Relaxed structures from a DFT study of Al(CH3CH(CH2)CH3)2(Me-amd) adsorbed on Al/Ir-terminated IrAl(110)

They can include metastable forms and reference structures, such as a clean host or a free molecule. Learned potentials proposed many of the starting structures, and made any amorphous part.

A slab (Al57C12H27Ir56N2), relaxed in rev-vdW-DF2 with the first 56 atoms held:
154
Lattice="14.7277 0 0 -4.9092 12.1497 0 0 0 27.5" pbc="T T F"
Al 3.682 0 6
Al 11.046 0 6
Ir 1.227 0.868 6
Ir 8.591 0.868 6
Al 6.137 1.736 6
Al 13.5 1.736 6
Ir 3.682 2.603 6
Ir 11.046 2.603 6
Al 1.227 3.471 6
Al 8.591 3.471 6
Ir -1.227 4.339 6
Ir 6.137 4.339 6
Al 3.682 5.207 6
Al 11.046 5.207 6
Ir 1.227 6.075 6
Ir 8.591 6.075 6
Al -1.227 6.943 6
Al 6.137 6.943 6
Ir 3.682 7.811 6
Ir 11.046 7.811 6
Al 1.227 8.678 6
Al 8.591 8.678 6
Ir -1.227 9.546 6
Ir 6.137 9.546 6
Al -3.682 10.414 6
Al 3.682 10.414 6
Ir 1.227 11.282 6
Ir 8.591 11.282 6
Al 0 0 8.126
Al 7.364 0 8.126
Ir 4.909 0.868 8.126
Ir 12.273 0.868 8.126
Al 2.455 1.736 8.126
Al 9.819 1.736 8.126
Ir 0 2.603 8.126
Ir 7.364 2.603 8.126
Al 4.909 3.471 8.126
Al 12.273 3.471 8.126
Ir 2.455 4.339 8.126
Ir 9.819 4.339 8.126
Al 0 5.207 8.126
Al 7.364 5.207 8.126
Ir -2.455 6.075 8.126
Ir 4.909 6.075 8.126
Al 2.455 6.943 8.126
Al 9.819 6.943 8.126
Ir 0 7.811 8.126
Ir 7.364 7.811 8.126
Al -2.455 8.678 8.126
Al 4.909 8.678 8.126
Ir 2.455 9.546 8.126
Ir 9.819 9.546 8.126
Al 0 10.414 8.126
Al 7.364 10.414 8.126
Ir -2.455 11.282 8.126
Ir 4.909 11.282 8.126
Ir 1.237 0.859 10.202
Ir 8.593 0.868 10.191
Ir 3.688 2.601 10.191
Ir 11.044 2.606 10.188
Ir -1.226 4.334 10.192
Ir 6.133 4.34 10.193
Ir 1.225 6.075 10.193
Ir 8.566 6.117 10.222
Ir 3.679 7.807 10.193
Ir 11.036 7.819 10.193
Ir 6.162 9.524 10.223
Ir -1.232 9.556 10.203
Ir 1.233 11.276 10.195
Ir 8.6 11.257 10.205
Al 3.694 0.002 10.269
Al 6.145 1.734 10.261
Al 13.504 1.731 10.258
Al 1.227 3.472 10.267
Al 8.591 3.474 10.265
Al 3.669 5.2 10.251
Al 11.041 5.21 10.262
Al -1.232 6.943 10.261
Al 6.135 6.948 10.293
Al 1.225 8.676 10.269
Al 8.583 8.682 10.335
Al -3.672 10.419 10.264
Al 3.683 10.412 10.262
Al 6.143 12.14 10.261
Ir 4.938 0.87 12.268
Ir 12.28 0.859 12.251
Ir 0.009 2.59 12.271
Ir 7.368 2.586 12.277
Ir 2.456 4.338 12.273
Ir 9.827 4.331 12.268
Ir 4.865 6.04 12.255
Ir -2.442 6.057 12.261
Ir -0.007 7.802 12.271
Ir 2.448 9.541 12.279
Ir 9.874 9.549 12.346
Ir -2.433 11.282 12.294
Ir 4.921 11.261 12.256
Al 7.367 5.154 12.425
Ir 7.362 7.752 12.439
Al 4.872 8.673 12.409
Al 9.82 1.726 12.482
Al 2.473 1.757 12.456
Al 4.91 3.45 12.51
Al 12.281 3.456 12.492
Al 0.01 5.193 12.509
Al 2.429 6.937 12.513
Al 9.846 6.942 12.491
Al -2.448 8.659 12.488
Al 0.017 10.405 12.496
Al 2.478 12.138 12.512
Al 9.801 12.139 12.456
Al 7.404 10.422 12.728
H -2.63 11.568 14.334
N 6.869 7.975 14.536
H 5.521 6.351 14.797
Al 9.578 9.814 14.833
N 7.413 10.231 14.757
H 12.562 0.157 14.952
H 7.252 5.961 14.97
H 9.677 6.593 14.986
H -2.673 7.448 15.083
H 0.048 0.282 15.249
C 6.487 6.719 15.193
C 6.79 9.094 15.23
H 1.983 1.703 15.344
H 6.043 11.746 15.409
C 7.114 11.496 15.466
C -2.863 11.672 15.467
H 3.621 1.033 15.608
H 11.929 5.756 15.586
C -4.373 11.512 15.626
H -2.31 9.575 15.769
C 2.553 0.909 15.854
C 11.632 6.783 15.852
C 10.115 6.918 15.961
H -0.969 10.724 15.977
C -2.048 10.575 16.144
C 9.697 8.369 16.244
H 6.436 6.811 16.285
C 6.009 9.196 16.513
H 5.355 10.078 16.453
H 7.44 11.467 16.517
H 5.372 8.329 16.693
H -4.607 11.482 16.712
H 9.863 4.895 16.761
H -2.62 7.043 16.814
H 8.713 8.363 16.751
H 2.428 1.065 16.939
C 9.599 5.934 17.018
H 10.391 8.789 16.999
H 8.506 5.989 17.129
H -2.229 10.582 17.232
H 6.672 9.342 17.381
H 10.044 6.166 18

A slab (Al57C12H27Ir56N2), relaxed in rev-vdW-DF2 with the first 56 atoms held:
154
Lattice="14.7277 0 0 -4.9092 12.1497 0 0 0 27.5" pbc="T T F"
Al 3.682 0 6
Al 11.046 0 6
Ir 1.227 0.868 6
Ir 8.591 0.868 6
Al 6.137 1.736 6
Al 13.5 1.736 6
Ir 3.682 2.603 6
Ir 11.046 2.603 6
Al 1.227 3.471 6
Al 8.591 3.471 6
Ir -1.227 4.339 6
Ir 6.137 4.339 6
Al 3.682 5.207 6
Al 11.046 5.207 6
Ir 1.227 6.075 6
Ir 8.591 6.075 6
Al -1.227 6.943 6
Al 6.137 6.943 6
Ir 3.682 7.811 6
Ir 11.046 7.811 6
Al 1.227 8.678 6
Al 8.591 8.678 6
Ir -1.227 9.546 6
Ir 6.137 9.546 6
Al -3.682 10.414 6
Al 3.682 10.414 6
Ir 1.227 11.282 6
Ir 8.591 11.282 6
Al 0 0 8.126
Al 7.364 0 8.126
Ir 4.909 0.868 8.126
Ir 12.273 0.868 8.126
Al 2.455 1.736 8.126
Al 9.819 1.736 8.126
Ir 0 2.603 8.126
Ir 7.364 2.603 8.126
Al 4.909 3.471 8.126
Al 12.273 3.471 8.126
Ir 2.455 4.339 8.126
Ir 9.819 4.339 8.126
Al 0 5.207 8.126
Al 7.364 5.207 8.126
Ir -2.455 6.075 8.126
Ir 4.909 6.075 8.126
Al 2.455 6.943 8.126
Al 9.819 6.943 8.126
Ir 0 7.811 8.126
Ir 7.364 7.811 8.126
Al -2.455 8.678 8.126
Al 4.909 8.678 8.126
Ir 2.455 9.546 8.126
Ir 9.819 9.546 8.126
Al 0 10.414 8.126
Al 7.364 10.414 8.126
Ir -2.455 11.282 8.126
Ir 4.909 11.282 8.126
Ir 1.227 0.872 10.194
Ir 8.592 0.87 10.192
Ir 3.678 2.599 10.19
Ir 11.014 2.64 10.218
Ir -1.23 4.344 10.194
Ir 6.145 4.338 10.207
Ir 1.226 6.074 10.192
Ir 8.599 6.053 10.217
Ir 3.685 7.807 10.193
Ir 11.046 7.821 10.202
Ir -1.225 9.548 10.192
Ir 6.146 9.531 10.194
Ir 1.232 11.275 10.193
Ir 8.6 11.271 10.205
Al 3.687 0 10.261
Al 6.127 1.725 10.255
Al 13.496 1.736 10.268
Al 1.224 3.473 10.262
Al 8.579 3.479 10.31
Al 3.678 5.201 10.257
Al 11.041 5.214 10.297
Al -1.216 6.949 10.258
Al 6.137 6.928 10.27
Al 1.233 8.676 10.267
Al 8.598 8.678 10.263
Al -3.671 10.424 10.272
Al 3.686 10.411 10.265
Al 6.136 12.146 10.266
Ir 4.905 0.849 12.276
Ir 12.272 0.856 12.27
Ir 0.014 2.61 12.274
Ir 7.321 2.559 12.266
Ir 2.449 4.334 12.266
Ir -2.418 6.107 12.27
Ir 4.897 6.055 12.26
Ir 0.013 7.812 12.275
Ir 7.372 7.793 12.314
Ir 2.466 9.534 12.273
Ir 9.822 9.561 12.293
Ir -2.43 11.3 12.271
Ir 4.903 11.269 12.273
Al 12.31 3.46 12.416
Ir 9.827 4.32 12.429
Al 9.82 6.947 12.405
Al 0.012 0.023 12.48
Al 2.467 1.741 12.523
Al 9.805 1.699 12.461
Al 4.88 3.441 12.452
Al 0.019 5.215 12.517
Al 2.452 6.935 12.505
Al -2.417 8.702 12.472
Al 4.922 8.669 12.49
Al 0.016 10.409 12.521
Al 7.337 10.394 12.485
Al 2.441 12.123 12.517
Al 7.353 5.19 12.725
H 9.884 9.353 14.314
N 9.713 4.486 14.566
H 11.752 4.916 14.756
H 5.373 5.128 14.799
N 7.474 5.154 14.754
Al 7.516 7.369 14.796
H 11.316 3.236 15.178
H 5.599 8.907 15.223
C 10.997 4.29 15.256
C 8.643 4.663 15.311
H 6.122 3.622 15.387
C 6.207 4.721 15.396
H 10.055 7.057 15.412
H -2.794 8.572 15.513
C 9.843 9.194 15.463
H 5.028 7.302 15.623
H 7.931 10.259 15.579
C 9.278 7.794 15.694
H -3.028 10.337 15.651
C 5.879 7.992 15.789
H 9.363 11.302 15.758
C -3.443 9.356 15.937
C 8.951 10.309 15.997
H 10.967 4.582 16.313
H 6.091 5.104 16.417
C 8.69 4.374 16.793
H 9.125 7.666 16.787
H 9.252 3.453 16.996
H -3.395 9.266 17.036
H 4.534 10.032 17.089
H 8.866 10.233 17.094
H 7.686 4.258 17.208
H 9.178 5.199 17.336
C 5.948 8.377 17.278
H 6.805 9.06 17.42
H 3.794 8.495 17.584
C 4.684 9.134 17.707
H 7.106 6.639 17.932
H 5.338 6.454 18.101
C 6.174 7.168 18.187
H 4.735 9.446 18.763
H 6.242 7.47 19.244

A slab (Al57C12H27Ir56N2), relaxed in rev-vdW-DF2 with the first 56 atoms held:
154
Lattice="14.7277 0 0 -4.9092 12.1497 0 0 0 27.5" pbc="T T F"
Al 3.682 0 6
Al 11.046 0 6
Ir 1.227 0.868 6
Ir 8.591 0.868 6
Al 6.137 1.736 6
Al 13.5 1.736 6
Ir 3.682 2.603 6
Ir 11.046 2.603 6
Al 1.227 3.471 6
Al 8.591 3.471 6
Ir -1.227 4.339 6
Ir 6.137 4.339 6
Al 3.682 5.207 6
Al 11.046 5.207 6
Ir 1.227 6.075 6
Ir 8.591 6.075 6
Al -1.227 6.943 6
Al 6.137 6.943 6
Ir 3.682 7.811 6
Ir 11.046 7.811 6
Al 1.227 8.678 6
Al 8.591 8.678 6
Ir -1.227 9.546 6
Ir 6.137 9.546 6
Al -3.682 10.414 6
Al 3.682 10.414 6
Ir 1.227 11.282 6
Ir 8.591 11.282 6
Al 0 0 8.126
Al 7.364 0 8.126
Ir 4.909 0.868 8.126
Ir 12.273 0.868 8.126
Al 2.455 1.736 8.126
Al 9.819 1.736 8.126
Ir 0 2.603 8.126
Ir 7.364 2.603 8.126
Al 4.909 3.471 8.126
Al 12.273 3.471 8.126
Ir 2.455 4.339 8.126
Ir 9.819 4.339 8.126
Al 0 5.207 8.126
Al 7.364 5.207 8.126
Ir -2.455 6.075 8.126
Ir 4.909 6.075 8.126
Al 2.455 6.943 8.126
Al 9.819 6.943 8.126
Ir 0 7.811 8.126
Ir 7.364 7.811 8.126
Al -2.455 8.678 8.126
Al 4.909 8.678 8.126
Ir 2.455 9.546 8.126
Ir 9.819 9.546 8.126
Al 0 10.414 8.126
Al 7.364 10.414 8.126
Ir -2.455 11.282 8.126
Ir 4.909 11.282 8.126
Ir 1.226 0.866 10.193
Ir 8.6 0.859 10.192
Ir 3.671 2.604 10.192
Ir 11.049 2.606 10.187
Ir -1.23 4.346 10.194
Ir 6.125 4.371 10.232
Al 11.045 5.219 10.25
Ir 1.23 6.071 10.195
Ir 8.576 6.096 10.212
Ir 3.708 7.775 10.215
Ir 11.042 7.816 10.201
Ir -1.226 9.544 10.194
Ir 6.137 9.547 10.201
Ir 1.223 11.284 10.19
Ir 8.594 11.284 10.194
Al 11.056 0.007 10.259
Al 6.125 1.733 10.251
Al 13.504 1.743 10.266
Al 1.216 3.468 10.26
Al 8.586 3.487 10.263
Al 3.686 5.202 10.309
Al -1.229 6.944 10.273
Al 6.145 6.935 10.322
Al 1.224 8.673 10.255
Al 8.599 8.683 10.262
Al -3.677 10.416 10.264
Al 3.674 10.41 10.262
Al -1.231 12.147 10.267
Ir 7.348 2.58 12.235
Ir 9.843 4.361 12.247
Ir 4.894 0.859 12.276
Ir 12.286 0.879 12.269
Ir -0.003 2.612 12.278
Ir 2.406 4.312 12.28
Ir 12.257 6.078 12.273
Ir -0.002 7.819 12.276
Ir 2.427 9.539 12.258
Ir 9.826 9.553 12.27
Ir -2.457 11.281 12.272
Ir 4.898 11.322 12.278
Al 9.825 1.77 12.45
Al 4.872 3.445 12.407
Ir 4.912 6.096 12.43
Al 2.422 6.931 12.437
Ir 7.347 7.842 12.358
Al 4.879 8.724 12.419
Al 7.384 10.427 12.44
Al 0.009 0.02 12.508
Al 2.437 1.715 12.526
Al 12.286 3.478 12.514
Al -0.033 5.216 12.521
Al 9.794 6.95 12.516
Al -2.448 8.674 12.499
Al -0.015 10.416 12.524
Al 2.426 12.145 12.483
Al 7.425 5.219 12.731
H 5.134 10.97 14.249
N 7.124 4.791 14.647
N 5.148 6.016 14.678
Al 6.383 7.803 14.709
H 9.107 4.177 14.854
H 3.906 8.958 14.931
H 9.378 9.311 14.939
H 3.323 7.028 14.964
C 5.973 5.045 15.225
H 3.204 5.27 15.178
H 9.389 6.834 15.236
H 7.933 2.939 15.342
C 4.923 9.114 15.34
H 7.356 10.531 15.342
C 8.144 4.022 15.368
C 3.841 6.15 15.361
C 5.167 10.621 15.357
H 3.066 11.143 15.598
H 10.866 8.79 15.757
H 6.69 12.124 15.766
C 9.771 8.851 15.864
C 6.536 11.039 15.875
H 9.104 0.335 15.954
C 4.042 11.395 16.041
C 9.157 7.474 16.117
H 4.526 3.919 16.331
C 7.631 7.563 16.279
H 8.24 4.361 16.409
H 3.964 6.304 16.446
H 4.854 8.77 16.397
C 5.542 4.319 16.468
H 6.211 3.485 16.692
H 9.548 9.533 16.703
H 7.271 6.665 16.82
H 6.634 10.781 16.944
H 7.402 8.407 16.959
H 4.005 11.139 17.113
H 10.922 6.736 17.183
H 5.513 4.991 17.34
C 9.834 6.832 17.334
H 9.432 5.83 17.544
H 9.67 7.45 18.232

A slab (Al57C12H27Ir56N2), relaxed in rev-vdW-DF2 with the first 56 atoms held:
154
Lattice="14.7277 0 0 -4.9092 12.1497 0 0 0 27.5" pbc="T T F"
Al 3.682 0 6
Al 11.046 0 6
Ir 1.227 0.868 6
Ir 8.591 0.868 6
Al 6.137 1.736 6
Al 13.5 1.736 6
Ir 3.682 2.603 6
Ir 11.046 2.603 6
Al 1.227 3.471 6
Al 8.591 3.471 6
Ir -1.227 4.339 6
Ir 6.137 4.339 6
Al 3.682 5.207 6
Al 11.046 5.207 6
Ir 1.227 6.075 6
Ir 8.591 6.075 6
Al -1.227 6.943 6
Al 6.137 6.943 6
Ir 3.682 7.811 6
Ir 11.046 7.811 6
Al 1.227 8.678 6
Al 8.591 8.678 6
Ir -1.227 9.546 6
Ir 6.137 9.546 6
Al -3.682 10.414 6
Al 3.682 10.414 6
Ir 1.227 11.282 6
Ir 8.591 11.282 6
Al 0 0 8.126
Al 7.364 0 8.126
Ir 4.909 0.868 8.126
Ir 12.273 0.868 8.126
Al 2.455 1.736 8.126
Al 9.819 1.736 8.126
Ir 0 2.603 8.126
Ir 7.364 2.603 8.126
Al 4.909 3.471 8.126
Al 12.273 3.471 8.126
Ir 2.455 4.339 8.126
Ir 9.819 4.339 8.126
Al 0 5.207 8.126
Al 7.364 5.207 8.126
Ir -2.455 6.075 8.126
Ir 4.909 6.075 8.126
Al 2.455 6.943 8.126
Al 9.819 6.943 8.126
Ir 0 7.811 8.126
Ir 7.364 7.811 8.126
Al -2.455 8.678 8.126
Al 4.909 8.678 8.126
Ir 2.455 9.546 8.126
Ir 9.819 9.546 8.126
Al 0 10.414 8.126
Al 7.364 10.414 8.126
Ir -2.455 11.282 8.126
Ir 4.909 11.282 8.126
Ir 1.231 0.868 10.194
Ir 8.596 0.857 10.19
Ir 3.683 2.606 10.194
Ir 11.051 2.6 10.204
Ir -1.227 4.34 10.195
Ir 6.135 4.343 10.192
Ir 1.219 6.076 10.193
Ir 8.591 6.073 10.19
Ir 3.667 7.84 10.221
Ir 11.041 7.815 10.195
Ir -1.228 9.546 10.193
Ir 6.118 9.559 10.199
Ir 1.26 11.245 10.219
Ir 8.586 11.294 10.201
Al 3.689 0.003 10.266
Al 11.058 0.013 10.252
Al 6.141 1.733 10.262
Al 13.509 1.743 10.269
Al 1.231 3.472 10.263
Al 8.59 3.468 10.268
Al 3.679 5.209 10.266
Al 11.041 5.209 10.269
Al -1.244 6.936 10.254
Al 6.129 6.953 10.266
Al 1.23 8.675 10.293
Al 8.584 8.681 10.258
Al -3.683 10.414 10.266
Al 3.682 10.402 10.326
Ir 4.914 0.882 12.268
Ir 12.275 0.892 12.289
Ir 0.017 2.618 12.271
Ir 7.347 2.615 12.271
Ir 2.448 4.329 12.279
Ir 9.813 4.345 12.276
Ir 4.892 6.099 12.263
Ir 12.259 6.081 12.276
Ir -0.051 7.783 12.257
Ir 7.358 7.824 12.258
Ir 9.801 9.556 12.27
Ir -2.46 11.289 12.273
Ir 4.944 11.334 12.313
Al 2.435 6.907 12.416
Ir 2.404 9.56 12.435
Al -0.039 10.437 12.418
Al 0.013 0.006 12.46
Al 7.38 0.027 12.488
Al 2.466 1.739 12.516
Al 9.792 1.755 12.498
Al 4.901 3.493 12.508
Al 12.275 3.496 12.49
Al -0.014 5.197 12.516
Al 7.355 5.217 12.48
Al 9.809 6.949 12.504
Al -2.492 8.684 12.506
Al 7.347 10.403 12.454
Al 4.928 8.719 12.743
H 12.402 0.665 14.336
N 2.422 9.067 14.551
H 0.427 8.376 14.782
N 4.732 8.86 14.788
Al 5.02 11.005 14.804
H 6.767 8.377 14.974
H 0.666 10.134 14.963
H 2.57 11.709 15.034
C 1.104 9.15 15.191
C 3.45 8.657 15.267
H 7.533 10.466 15.337
H 9.522 11.808 15.415
C 12.4 0.458 15.477
H 5.691 7.069 15.47
C 5.827 8.161 15.502
H 8.556 0.8 15.626
H -0.376 1.433 15.618
H 10.608 1.699 15.71
C 6.827 11.248 15.681
C 3.436 11.861 15.712
C 13.869 0.48 15.89
H 12.141 2.581 15.896
C 11.635 1.623 16.098
H 1.15 9.068 16.284
H 3.811 6.941 16.455
H 5.924 8.499 16.546
C 3.306 7.914 16.568
H 5.795 0.017 16.725
H 2.27 7.713 16.842
H 6.715 11.077 16.771
H 13.956 0.347 16.982
C 2.954 11.586 17.147
H 11.571 1.497 17.192
H 2.693 10.515 17.235
H 6.798 1.318 17.395
H 3.802 8.441 17.396
C 6.59 0.237 17.454
H 9.254 0.787 18.136
H 4.926 11.261 18.052
C 4.029 11.883 18.196
H 6.203 0.018 18.463
H 3.651 11.703 19.214
